Relaxed structures: R-3m RbLuO2(10-14) on R-3m YOF(0001)

2 cells of RbLuO2(10-14) on 4 of YOF(0001), with [1-210] along [10-10]; the film is strained by +0.6% and −2.6% in the plane and +0.6% along its normal. The learned potential PET-MAD placed the film on the substrate, for up to three pairs of terminations. DFT then relaxed up to 6 Å on each side of the interface, with the rest of the substrate held and the rest of the film rigid, and the same atoms of each slab alone.

The interface (24 F, 16 Lu, 56 O, 16 Rb and 24 Y atoms), relaxed in r2SCAN+rVV10:
136
Lattice="0 6.5576 0 -7.5721 0 0 0 0 51.2" pbc="T T F"
F -5.676 1.097 6.531
F -1.891 1.097 6.531
F -7.569 4.375 6.531
F -3.784 4.375 6.531
Y -3.786 2.186 7.594
Y 0 2.186 7.594
Y -5.679 5.464 7.594
Y -1.893 5.464 7.594
O -7.571 0 8.165
O -3.784 0 8.165
O -5.678 3.279 8.165
O -1.891 3.279 8.165
O -3.786 2.186 9.85
O 0.001 2.186 9.85
O -5.678 5.465 9.85
O -1.893 5.465 9.85
Y -3.787 0.001 10.412
Y -0.001 0.001 10.412
Y -5.68 3.279 10.412
Y -1.894 3.279 10.412
F -5.679 1.093 11.472
F -1.893 1.093 11.472
F -3.786 4.372 11.472
F 0 4.372 11.472
F -3.786 0 12.828
F 0 0 12.828
F -5.679 3.279 12.828
F -1.893 3.279 12.828
Y -5.679 1.093 13.874
Y -1.893 1.093 13.874
Y -3.786 4.372 13.874
Y 0 4.372 13.874
O -3.786 2.186 14.43
O 0 2.186 14.43
O -5.679 5.465 14.43
O -1.893 5.465 14.43
O -5.679 1.093 16.147
O -1.893 1.093 16.147
O -3.786 4.372 16.147
O 0 4.372 16.147
Y -3.786 2.186 16.703
Y 0 2.186 16.703
Y -5.679 5.465 16.703
Y -1.893 5.465 16.703
F -3.786 0 17.749
F 0 0 17.749
F -5.679 3.279 17.749
F -1.893 3.279 17.749
F -3.77 2.2 19.105
F -0.017 2.198 19.116
F -5.674 5.447 19.097
F -1.902 5.451 19.111
Y -1.893 3.297 20.122
Y -7.525 0.022 20.165
Y -3.831 0.003 20.159
Y -5.685 3.231 20.172
O -5.665 1.085 20.671
O -1.909 1.074 20.696
O -7.555 4.398 20.709
O -3.809 4.366 20.726
O -1.872 3.275 22.348
O -7.546 0.078 22.46
O -5.697 3.229 22.454
O -3.825 6.538 22.478
Y -1.887 1.091 22.87
Y -3.821 4.339 22.922
Y -0.018 4.384 22.923
Y -5.628 1.083 23.314
F -3.609 2.245 23.932
F -1.904 5.419 23.972
F -5.904 5.38 24.099
F -0.028 2.409 24.259
O -5.394 0.982 25.602
Rb -2.622 2.659 26.289
Lu -6.588 2.594 26.438
O -5.091 4.159 26.402
Rb -2.702 5.921 26.365
Lu -6.487 5.815 26.457
O -0.411 4.265 26.668
O -0.44 0.893 26.754
O -6.574 2.561 28.627
O -6.524 5.873 28.638
Lu -0.462 0.934 28.913
Rb -4.203 0.962 28.88
Rb -4.238 4.213 28.939
Lu -0.461 4.224 28.923
O -1.921 2.588 29.183
O -1.928 5.849 29.192
O -0.482 0.954 31.157
O -0.482 4.233 31.157
Rb -5.76 2.565 31.427
Lu -1.972 2.571 31.423
Rb -5.76 5.844 31.427
Lu -1.972 5.85 31.423
O -3.464 0.901 31.695
O -3.464 4.18 31.695
O -1.997 2.594 33.668
O -1.997 5.873 33.668
Rb -7.275 0.926 33.938
Lu -3.487 0.932 33.935
Rb -7.275 4.205 33.938
Lu -3.487 4.21 33.935
O -4.979 2.541 34.206
O -4.979 5.819 34.206
O -3.512 0.954 36.18
O -3.512 4.233 36.18
Lu -5.002 2.571 36.446
Rb -1.218 2.565 36.45
Lu -5.002 5.85 36.446
Rb -1.218 5.844 36.45
O -6.494 0.901 36.718
O -6.494 4.18 36.718
O -5.027 2.594 38.691
O -5.027 5.873 38.691
Lu -6.517 0.932 38.958
Rb -2.733 0.926 38.962
Lu -6.517 4.21 38.958
Rb -2.733 4.205 38.962
O -0.437 2.541 39.229
O -0.437 5.819 39.229
O -6.551 0.916 41.218
O -6.551 4.195 41.218
Rb -4.331 2.559 41.519
Lu -0.429 2.556 41.504
Rb -4.331 5.837 41.519
Lu -0.429 5.835 41.504
O -1.951 0.916 41.706
O -1.951 4.195 41.706
O -0.543 2.555 43.739
O -0.543 5.834 43.739
Lu -2.1 0.913 43.837
Lu -2.1 4.192 43.837
O -3.47 2.557 44.134
O -3.47 5.835 44.134
Rb -5.839 0.918 44.469
Rb -5.839 4.197 44.469

The strained slab of R-3m RbLuO2(10-14) alone (16 Lu, 32 O and 16 Rb atoms), relaxed in r2SCAN+rVV10:
64
Lattice="0 6.5576 0 -7.5721 0 0 0 0 32" pbc="T T F"
Rb -2.582 2.495 6.848
Rb -2.585 5.773 6.834
O -4.99 0.856 7.116
O -4.99 4.136 7.115
Lu -6.354 2.496 7.416
Lu -6.355 5.775 7.416
O -0.301 0.857 7.499
O -0.301 4.136 7.499
O -6.503 2.496 9.516
O -6.503 5.775 9.516
Rb -4.113 0.854 9.721
Lu -0.436 0.857 9.733
Rb -4.112 4.134 9.719
Lu -0.436 4.136 9.733
O -1.868 2.496 9.997
O -1.867 5.775 9.997
O -0.432 0.871 11.973
O -0.432 4.15 11.973
Rb -5.71 2.482 12.243
Lu -1.922 2.488 12.24
Rb -5.71 5.761 12.243
Lu -1.922 5.767 12.24
O -3.414 0.818 12.511
O -3.414 4.097 12.511
O -1.947 2.511 14.485
O -1.947 5.79 14.485
Rb -7.225 0.843 14.755
Lu -3.437 0.849 14.751
Rb -7.225 4.122 14.755
Lu -3.437 4.127 14.751
O -4.929 2.458 15.023
O -4.929 5.736 15.023
O -3.462 0.871 16.997
O -3.462 4.15 16.997
Lu -4.952 2.488 17.263
Rb -1.168 2.482 17.267
Lu -4.952 5.767 17.263
Rb -1.168 5.761 17.267
O -6.444 0.818 17.535
O -6.444 4.097 17.535
O -4.977 2.511 19.508
O -4.977 5.79 19.508
Lu -6.467 0.849 19.775
Rb -2.683 0.843 19.778
Lu -6.467 4.127 19.775
Rb -2.683 4.122 19.778
O -0.387 2.458 20.046
O -0.387 5.736 20.046
O -6.502 0.833 22.035
O -6.502 4.112 22.035
Rb -4.281 2.476 22.336
Lu -0.38 2.473 22.321
Rb -4.281 5.754 22.336
Lu -0.38 5.752 22.321
O -1.901 0.833 22.522
O -1.901 4.112 22.522
O -0.494 2.472 24.555
O -0.494 5.751 24.555
Lu -2.05 0.83 24.653
Lu -2.05 4.109 24.653
O -3.42 2.474 24.95
O -3.42 5.752 24.95
Rb -5.789 0.835 25.286
Rb -5.789 4.114 25.286
